Relaxed crystal structures

Ti2VO6 (P42/mnm), relaxed in HSE06:
{"group": "P4_2/mnm", "cell": {"a": 4.532, "c": 8.84}, "sites": [["Ti", "4e", 0, 0, 0.3308], ["V", "2a", 0, 0, 0], ["O", "4f", 0.2973, 0.2973, 0], ["O", "8j", 0.3049, 0.3049, 0.3331]]}

Ca5Dy3Mn3Ti5O24 (P1), relaxed in HSE06:
{"group": "P1", "cell": {"a": 5.329, "b": 5.565, "c": 15.06, "alpha": 90.16, "beta": 90.13, "gamma": 90.9}, "sites": [["Ca", "1a", 0, 0, 0], ["Ca", "1a", 0.009, 0.0077, 0.5046], ["Ca", "1a", 0.4816, 0.5057, 0.0006], ["Ca", "1a", 0.4959, 0.4112, 0.2497], ["Ca", "1a", 0.9836, 0.9092, 0.2484], ["Dy", "1a", 0.4808, 0.5197, 0.5059], ["Dy", "1a", 0.5086, 0.3761, 0.75], ["Dy", "1a", 0.9736, 0.8764, 0.7504], ["Mn", "1a", 0.4854, 0.9437, 0.8759], ["Mn", "1a", 0.4908, 0.9491, 0.627], ["Mn", "1a", 0.9966, 0.4442, 0.626], ["Ti", "1a", 0.4995, 0.9726, 0.3776], ["Ti", "1a", 0.4895, 0.9674, 0.1228], ["Ti", "1a", 0.9838, 0.466, 0.377], ["Ti", "1a", 1.0014, 0.4449, 0.8765], ["Ti", "1a", 0.9827, 0.4636, 0.1254], ["O", "1a", 0.0686, 0.4686, 0.252], ["O", "1a", 0.0992, 0.4776, 0.7508], ["O", "1a", 0.1845, 0.7519, 0.8958], ["O", "1a", 0.201, 0.7352, 0.1062], ["O", "1a", 0.2081, 0.7306, 0.4014], ["O", "1a", 0.2094, 0.7607, 0.6022], ["O", "1a", 0.2859, 0.2342, 0.1058], ["O", "1a", 0.2865, 0.2688, 0.8957], ["O", "1a", 0.2921, 0.2723, 0.6035], ["O", "1a", 0.3017, 0.2445, 0.4018], ["O", "1a", 0.3859, 0.9769, 0.754], ["O", "1a", 0.4165, 0.969, 0.2525], ["O", "1a", 0.5695, 0.924, -0.0001], ["O", "1a", 0.5849, 0.919, 0.4997], ["O", "1a", 0.7058, 0.6564, 0.1459], ["O", "1a", 0.7038, 0.6518, 0.3571], ["O", "1a", 0.7064, 0.6264, 0.6507], ["O", "1a", 0.7085, 0.6345, 0.8441], ["O", "1a", 0.782, 0.1576, 0.1457], ["O", "1a", 0.7802, 0.13, 0.6564], ["O", "1a", 0.7925, 0.1527, 0.3548], ["O", "1a", 0.7893, 0.1466, 0.849], ["O", "1a", 0.8943, 0.4213, 0.4998], ["O", "1a", 0.9101, 0.425, 0.0011]]}

FeTiSbO6 (P42nm), relaxed in HSE06:
{"group": "P4_2nm", "cell": {"a": 4.622, "c": 9.081}, "sites": [["Fe", "2a", 0, 0, 0], ["Ti", "2a", 0, 0, 0.3299], ["Sb", "2a", 0, 0, 0.6666], ["O", "4c", 0.1913, 0.1913, 0.4988], ["O", "4c", 0.1959, 0.1959, 0.1716], ["O", "4c", 0.1983, 0.1983, 0.8299]]}

Li3Ti2V3O10 (P-1), relaxed in HSE06:
{"group": "P-1", "cell": {"a": 5.07, "b": 5.125, "c": 7.742, "alpha": 74.07, "beta": 73.98, "gamma": 76.9}, "sites": [["Li", "1a", 0, 0, 0], ["Li", "2i", 0.4705, 0.7045, 0.1153], ["Ti", "2i", 0.0208, 0.3825, 0.1884], ["V", "1h", 0.5, 0.5, 0.5], ["V", "2i", 0.0442, 0.1897, 0.5988], ["O", "2i", 0.1828, 0.0341, 0.1723], ["O", "2i", 0.214, 0.8189, 0.5588], ["O", "2i", 0.2163, 0.5985, 0.9794], ["O", "2i", 0.2234, 0.4593, 0.3568], ["O", "2i", 0.2646, 0.2998, 0.725]]}

NpTi2O6 (C2/m), relaxed in HSE06:
{"group": "C2/m", "cell": {"a": 9.815, "b": 3.745, "c": 6.891, "beta": 119.09}, "sites": [["Np", "2a", 0, 0, 0], ["Ti", "4i", 0.1771, 0, 0.6105], ["O", "4i", 0.0236, 0, 0.6925], ["O", "4i", 0.2782, 0, 0.4032], ["O", "4i", 0.3488, 0, 0.8949]]}

FeTiTaO6 (P42nm), relaxed in HSE06:
{"group": "P4_2nm", "cell": {"a": 4.645, "c": 9.014}, "sites": [["Fe", "2a", 0, 0, 0], ["Ti", "2a", 0, 0, 0.3318], ["Ta", "2a", 0, 0, 0.6662], ["O", "4c", 0.192, 0.192, 0.4968], ["O", "4c", 0.1966, 0.1966, 0.1697], ["O", "4c", 0.2006, 0.2006, 0.8282]]}
